Relaxed structures from a DFT study of CH3CCHCCH3 adsorbed on Al/Sc-terminated Al3Sc(111)

They can include metastable forms and reference structures, such as a clean host or a free molecule. Learned potentials proposed many of the starting structures, and made any amorphous part.

A slab (Al48C5H7Sc16), relaxed in rev-vdW-DF2 with the first 32 atoms held:
76
Lattice="11.5808 0 0 -5.7904 10.0292 0 0 0 22.5" pbc="T T F"
Sc 0 0 6
Al 2.895 0 6
Sc 5.79 0 6
Al 8.686 0 6
Al -1.448 2.507 6
Al 1.448 2.507 6
Al 4.343 2.507 6
Al 7.238 2.507 6
Sc -2.895 5.015 6
Al 0 5.015 6
Sc 2.895 5.015 6
Al 5.79 5.015 6
Al -4.343 7.522 6
Al -1.448 7.522 6
Al 1.448 7.522 6
Al 4.343 7.522 6
Al 1.448 0.836 8.364
Al 4.343 0.836 8.364
Al 7.238 0.836 8.364
Al 10.133 0.836 8.364
Sc 0 3.343 8.364
Al 2.895 3.343 8.364
Sc 5.79 3.343 8.364
Al 8.686 3.343 8.364
Al -1.448 5.85 8.364
Al 1.448 5.85 8.364
Al 4.343 5.85 8.364
Al 7.238 5.85 8.364
Sc -2.895 8.358 8.364
Al 0 8.358 8.364
Sc 2.895 8.358 8.364
Al 5.79 8.358 8.364
Al -0.009 1.686 10.735
Sc 2.895 1.674 10.749
Sc 8.694 1.671 10.724
Al -1.417 4.159 10.749
Sc 0 6.686 10.677
Sc 5.791 6.704 10.729
Al -4.345 9.19 10.73
Al 5.799 1.687 10.757
Al 1.423 4.153 10.796
Al 4.353 4.184 10.758
Al 7.21 4.169 10.783
Al -2.894 6.732 10.757
Al 2.894 6.702 10.791
Al -1.485 9.189 10.795
Al 1.454 9.192 10.785
Al 4.289 9.166 10.779
Sc 11.577 0.001 13.03
Sc -2.867 5.031 13.033
Sc 5.735 0.062 13.13
Sc 2.917 4.941 13.134
Al -0.024 5.026 13.144
Al 7.322 2.549 13.248
Al 4.525 2.617 13.21
Al 5.862 5.065 13.25
Al -1.438 7.496 13.156
Al 1.465 7.543 13.201
Al -1.396 2.528 13.263
Al 1.402 2.483 13.252
Al 4.322 7.535 13.273
Al -4.299 7.572 13.273
Al -2.939 10.009 13.252
Al 2.89 10.003 13.264
C 4.192 0.947 14.652
C 2.912 3.162 14.652
H 2.419 5.301 15.214
H 0.027 9.501 15.214
C 3.53 2.042 15.275
C 5.011 0.126 15.646
C 2.597 4.279 15.647
H 1.654 4.077 16.182
H -1.416 9.431 16.18
H 5.524 0.77 16.378
H 3.612 2.09 16.375
H 3.41 4.41 16.378

A slab (Al48C5H7Sc16), relaxed in rev-vdW-DF2 with the first 32 atoms held:
76
Lattice="11.5808 0 0 -5.7904 10.0292 0 0 0 22.5" pbc="T T F"
Sc 0 0 6
Al 2.895 0 6
Sc 5.79 0 6
Al 8.686 0 6
Al -1.448 2.507 6
Al 1.448 2.507 6
Al 4.343 2.507 6
Al 7.238 2.507 6
Sc -2.895 5.015 6
Al 0 5.015 6
Sc 2.895 5.015 6
Al 5.79 5.015 6
Al -4.343 7.522 6
Al -1.448 7.522 6
Al 1.448 7.522 6
Al 4.343 7.522 6
Al 1.448 0.836 8.364
Al 4.343 0.836 8.364
Al 7.238 0.836 8.364
Al 10.133 0.836 8.364
Sc 0 3.343 8.364
Al 2.895 3.343 8.364
Sc 5.79 3.343 8.364
Al 8.686 3.343 8.364
Al -1.448 5.85 8.364
Al 1.448 5.85 8.364
Al 4.343 5.85 8.364
Al 7.238 5.85 8.364
Sc -2.895 8.358 8.364
Al 0 8.358 8.364
Sc 2.895 8.358 8.364
Al 5.79 8.358 8.364
Al 0.01 1.702 10.746
Sc 2.906 1.665 10.724
Al -1.43 4.169 10.742
Al 1.426 4.155 10.746
Al 1.448 9.193 10.733
Al 5.791 1.714 10.764
Sc 8.689 1.664 10.751
Al 4.354 4.171 10.754
Al 7.202 4.165 10.765
Al -2.901 6.724 10.765
Sc 0.008 6.688 10.751
Al 2.873 6.732 10.751
Sc 5.763 6.702 10.777
Al -4.331 9.188 10.754
Al -1.484 9.172 10.764
Al 4.292 9.19 10.751
Sc 5.753 0.022 13.039
Sc -2.895 5.015 13.043
Al -1.417 2.576 13.136
Al -0.044 4.954 13.136
Sc 2.878 5.101 13.076
Sc 5.708 10.001 13.076
Al 1.421 2.523 13.215
Al 5.827 4.912 13.219
Al 4.508 7.427 13.247
Al -4.236 7.542 13.219
Al 2.862 0.003 13.267
Al 8.569 0.043 13.258
Al 4.324 2.535 13.267
Al 7.205 2.511 13.302
Al -1.467 7.549 13.301
Al 1.352 7.601 13.258
C 2.852 6.91 14.622
C 4.128 9.119 14.622
H -0.017 0.567 15.146
H 2.396 4.746 15.147
C 3.535 7.989 15.253
C 2.562 5.765 15.593
C 4.975 9.943 15.593
H 10.139 0.639 16.137
H 1.621 5.944 16.137
H 3.38 5.628 16.318
H 3.715 7.884 16.337
H 5.502 9.302 16.317
